Relaxed crystal structures

LaPdSnH2 (P63/mmc), relaxed in r2SCAN+rVV10:
{"group": "P6_3/mmc", "cell": {"a": 4.594, "c": 8.621}, "sites": [["La", "2a", 0, 0, 0], ["Pd", "2c", "1/3", "2/3", 0.25], ["Sn", "2d", "1/3", "2/3", 0.75], ["H", "4f", "1/3", "2/3", 0.0501]]}

LaNiSnH2 (P63/mmc), relaxed in r2SCAN+rVV10:
{"group": "P6_3/mmc", "cell": {"a": 4.413, "c": 8.659}, "sites": [["La", "2a", 0, 0, 0], ["Ni", "2c", "1/3", "2/3", 0.25], ["Sn", "2d", "1/3", "2/3", 0.75], ["H", "4f", "1/3", "2/3", 0.0682]]}

LaRuCH2 (P4/mmm), relaxed in r2SCAN+rVV10:
{"group": "P4/mmm", "cell": {"a": 3.812, "c": 3.962}, "sites": [["La", "1d", 0.5, 0.5, 0.5], ["Ru", "1a", 0, 0, 0], ["C", "1b", 0, 0, 0.5], ["H", "2f", 0, 0.5, 0]]}

LaTiOS2 (Pnma), relaxed in r2SCAN+rVV10:
{"group": "Pnma", "cell": {"a": 8.301, "b": 3.778, "c": 11.502}, "sites": [["La", "4c", 0.5479, 0.25, 0.1562], ["Ti", "4c", 0.1774, 0.25, 0.0251], ["S", "4c", 0.9013, 0.25, 0.106], ["S", "4c", 0.2484, 0.75, 0.1721], ["O", "4c", 0.3858, 0.25, 0.9645]]}

LaZrOS2 (Pnma), relaxed in r2SCAN+rVV10:
{"group": "Pnma", "cell": {"a": 8.647, "b": 3.763, "c": 11.769}, "sites": [["La", "4c", 0.5452, 0.25, 0.1472], ["Zr", "4c", 0.1634, 0.25, 0.0255], ["S", "4c", 0.8959, 0.25, 0.12], ["S", "4c", 0.2481, 0.75, 0.1712], ["O", "4c", 0.391, 0.25, 0.9638]]}

LaYBiO2 (C2/m), relaxed in r2SCAN+rVV10:
{"group": "C2/m", "cell": {"a": 18.19, "b": 3.951, "c": 15.872, "beta": 130.7}, "sites": [["Bi", "2a", 0, 0, 0], ["Bi", "4i", 0.0022, 0, 0.2178], ["Bi", "2c", 0, 0, 0.5], ["Y", "4i", 0.6779, 0, 0.2555], ["Y", "4i", 0.6736, 0, 0.0062], ["La", "4i", 0.6581, 0, 0.4922], ["La", "4i", 0.6549, 0, 0.7452], ["O", "4i", 0.7523, 0, 0.1866], ["O", "4i", 0.7503, 0, 0.4351], ["O", "4i", 0.7456, 0, 0.6869], ["O", "4i", 0.7489, 0, 0.9393]]}

LaLuBiO2 (C2/m), relaxed in r2SCAN+rVV10:
{"group": "C2/m", "cell": {"a": 18.06, "b": 3.894, "c": 15.74, "beta": 130.73}, "sites": [["Bi", "2a", 0, 0, 0], ["Bi", "4i", 0.0018, 0, 0.218], ["Bi", "2c", 0, 0, 0.5], ["Lu", "4i", 0.6783, 0, 0.2549], ["Lu", "4i", 0.6746, 0, 0.0063], ["La", "4i", 0.6572, 0, 0.4918], ["La", "4i", 0.6546, 0, 0.7457], ["O", "4i", 0.7492, 0, 0.1834], ["O", "4i", 0.7481, 0, 0.4317], ["O", "4i", 0.748, 0, 0.6896], ["O", "4i", 0.7506, 0, 0.942]]}

PbLaYO2 (C2/m), relaxed in r2SCAN+rVV10:
{"group": "C2/m", "cell": {"a": 14.819, "b": 3.899, "c": 7.852, "beta": 105.46}, "sites": [["Pb", "4i", 0.0006, 0, 0.202], ["Y", "4i", 0.676, 0, 0.0887], ["La", "4i", 0.6595, 0, 0.5788], ["O", "4i", 0.7522, 0, 0.3742], ["O", "4i", 0.7472, 0, 0.8754]]}

LaLuBiO2 (C2/m), relaxed in r2SCAN+rVV10:
{"group": "C2/m", "cell": {"a": 14.188, "b": 3.928, "c": 7.805, "beta": 105.88}, "sites": [["Bi", "4i", 0.0004, 0, 0.2201], ["Lu", "4i", 0.6737, 0, 0.0849], ["La", "4i", 0.6582, 0, 0.5814], ["O", "4i", 0.7488, 0, 0.3668], ["O", "4i", 0.7522, 0, 0.8829]]}

LaLuBiO2 (P4/mmm), relaxed in r2SCAN+rVV10:
{"group": "P4/mmm", "cell": {"a": 3.904, "c": 13.722}, "sites": [["Bi", "1a", 0, 0, 0], ["Bi", "1d", 0.5, 0.5, 0.5], ["La", "2h", 0.5, 0.5, 0.169], ["Lu", "2g", 0, 0, 0.3373], ["O", "4i", 0, 0.5, 0.2634]]}

LaLuBiO2 (Imma), relaxed in r2SCAN+rVV10:
{"group": "Imma", "cell": {"a": 13.736, "b": 5.574, "c": 11.017}, "sites": [["Bi", "4e", 0, 0.25, 0.9119], ["Bi", "4e", 0, 0.25, 0.3321], ["Lu", "8i", 0.1807, 0.25, 0.1203], ["La", "8i", 0.1532, 0.25, 0.6313], ["O", "8f", 0.2549, 0, 0], ["O", "8g", 0.25, 0.0079, 0.25]]}
